Relaxed surfaces of FeRu3 (P63/mmc)

Miller indices refer to the conventional cell with roughly a = 5.4 Å, c = 4.3 Å. A slab's termination, or an adsorbate's site, needn't be the most stable one. Unless it was free, the lattice is the bulk crystal's, which may come from another functional.

A (0001) slab (6 Fe and 18 Ru atoms, net moment 8.7 μB), relaxed in r2SCAN:
24
Lattice="5.3401 0 0 -2.67 4.6247 0 0 0 25.0263" pbc="T T F"
Ru 1.32 0.762 7.256
Ru 4.021 0.762 7.256
Fe 0 3.083 7.276
Ru 2.67 3.101 7.256
Fe 2.67 1.542 9.329
Ru 0 1.577 9.311
Ru -1.304 3.836 9.311
Ru 1.304 3.836 9.311
Ru 1.357 0.784 11.442
Ru 3.983 0.784 11.442
Ru 2.67 3.058 11.442
Fe 0 3.083 11.462
Fe 2.67 1.542 13.564
Ru 0 1.567 13.584
Ru -1.313 3.841 13.584
Ru 1.313 3.841 13.584
Ru 1.366 0.789 15.716
Ru 3.974 0.789 15.716
Ru 2.67 3.047 15.716
Fe 0 3.083 15.697
Ru 0 1.524 17.77
Fe 2.67 1.542 17.75
Ru -1.35 3.863 17.77
Ru 1.35 3.863 17.77

A (10-10) slab (6 Fe and 18 Ru atoms, net moment 11.5 μB), relaxed in r2SCAN:
24
Lattice="4.2425 0 0 0 5.3401 0 0 0 26.7275" pbc="T T F"
Ru 3.182 1.328 7.278
Ru 3.182 4.012 7.278
Ru 1.061 0 7.953
Fe 1.061 2.67 8.032
Fe 3.182 0 9.519
Ru 3.182 2.67 9.46
Ru 1.061 1.305 10.267
Ru 1.061 4.035 10.267
Ru 3.182 1.323 11.846
Ru 3.182 4.017 11.846
Fe 1.061 0 12.6
Ru 1.061 2.67 12.607
Ru 3.182 0 14.12
Fe 3.182 2.67 14.128
Ru 1.061 1.347 14.882
Ru 1.061 3.993 14.882
Ru 3.182 1.365 16.46
Ru 3.182 3.975 16.46
Fe 1.061 2.67 17.208
Ru 1.061 0 17.267
Fe 3.182 0 18.695
Ru 3.182 2.67 18.775
Ru 1.061 1.342 19.45
Ru 1.061 3.998 19.45

A (20-21) slab (12 Fe and 36 Ru atoms, net moment 15.4 μB), relaxed in r2SCAN:
48
Lattice="5.3401 0 0 2.67 9.6635 0 0 0 24.932" pbc="T T F"
Fe 2.67 3.845 7.314
Ru 5.34 3.991 7.276
Ru 3.953 8.734 7.281
Ru 6.727 8.734 7.281
Ru 2.67 1.228 7.567
Fe 5.34 1.395 7.587
Ru 3.995 6.132 7.588
Ru 6.685 6.132 7.588
Ru 1.307 2.818 9.225
Ru 4.033 2.818 9.225
Ru 5.34 7.646 9.25
Fe 2.67 7.66 9.314
Ru 2.67 5.079 9.547
Ru 1.309 0.195 9.578
Ru 4.032 0.195 9.578
Fe 5.34 5.028 9.594
Ru 2.67 1.7 11.289
Fe 5.34 1.695 11.293
Ru 4.034 6.532 11.274
Ru 6.646 6.532 11.274
Ru 1.32 3.926 11.635
Ru 4.02 3.926 11.635
Ru 2.67 8.781 11.61
Fe 5.34 8.775 11.617
Ru 1.35 0.61 13.297
Ru 3.99 0.61 13.297
Ru 2.67 5.418 13.322
Fe 5.34 5.425 13.315
Fe 2.67 2.841 13.639
Ru 5.34 2.836 13.643
Ru 4.034 7.667 13.658
Ru 6.646 7.667 13.658
Fe 5.34 9.172 15.338
Ru 1.361 4.341 15.354
Ru 3.979 4.341 15.354
Ru 2.67 9.12 15.385
Fe 2.67 6.539 15.618
Ru 1.363 1.718 15.707
Ru 3.977 1.718 15.707
Ru 5.34 6.553 15.682
Fe 2.67 3.141 17.345
Ru 3.995 8.067 17.344
Ru 6.685 8.067 17.344
Ru 5.34 3.308 17.365
Fe 5.34 0.69 17.618
Ru 2.67 0.545 17.656
Ru 3.953 5.465 17.651
Ru 6.727 5.465 17.651

A (10-13) slab (16 Fe and 48 Ru atoms, net moment 27.4 μB), relaxed in r2SCAN:
64
Lattice="5.3401 0 0 2.67 14.5082 0 0 0 25.0135" pbc="T T F"
Ru 2.67 13.275 7.357
Fe 5.34 13.318 7.352
Ru 1.369 4.672 7.806
Ru 3.971 4.672 7.806
Ru 4.016 11.147 7.962
Ru 6.665 11.147 7.962
Fe 2.67 2.414 8.425
Ru 5.34 2.523 8.404
Fe 2.67 8.936 8.642
Ru 5.34 8.931 8.623
Ru 1.354 0.238 8.945
Ru 3.986 0.238 8.945
Ru 1.317 6.739 9.159
Ru 4.023 6.739 9.159
Fe 2.67 12.478 9.722
Ru 5.34 12.53 9.682
Ru 2.67 4.466 9.962
Fe 5.34 4.471 9.954
Ru 3.981 10.254 10.371
Ru 6.699 10.254 10.371
Ru 1.356 2.302 10.59
Ru 3.984 2.302 10.59
Ru 2.67 8.085 11.028
Fe 5.34 8.053 11.062
Ru 5.34 0.05 11.231
Fe 2.67 0.075 11.26
Ru 1.307 5.856 11.687
Ru 4.033 5.856 11.687
Ru 3.984 12.398 11.945
Ru 6.697 12.398 11.945
Fe 2.67 3.651 12.414
Ru 5.34 3.684 12.395
Ru 5.34 10.123 12.618
Fe 2.67 10.156 12.599
Ru 1.357 1.41 13.069
Ru 3.984 1.41 13.069
Ru 4.033 7.951 13.327
Ru 6.648 7.951 13.327
Fe 2.67 13.733 13.753
Ru 5.34 13.757 13.782
Ru 2.67 5.723 13.985
Fe 5.34 5.755 13.952
Ru 3.984 11.505 14.424
Ru 6.696 11.505 14.424
Ru 1.359 3.553 14.643
Ru 3.981 3.553 14.643
Ru 2.67 9.341 15.051
Fe 5.34 9.337 15.06
Fe 2.67 1.33 15.292
Ru 5.34 1.278 15.332
Ru 1.317 7.068 15.855
Ru 4.023 7.068 15.855
Ru 3.986 13.569 16.069
Ru 6.694 13.569 16.069
Fe 2.67 4.871 16.372
Ru 5.34 4.876 16.391
Ru 5.34 11.284 16.61
Fe 2.67 11.394 16.588
Ru 1.325 2.66 17.052
Ru 4.016 2.66 17.052
Ru 3.971 9.135 17.208
Ru 6.71 9.135 17.208
Ru 2.67 0.532 17.657
Fe 5.34 0.489 17.662
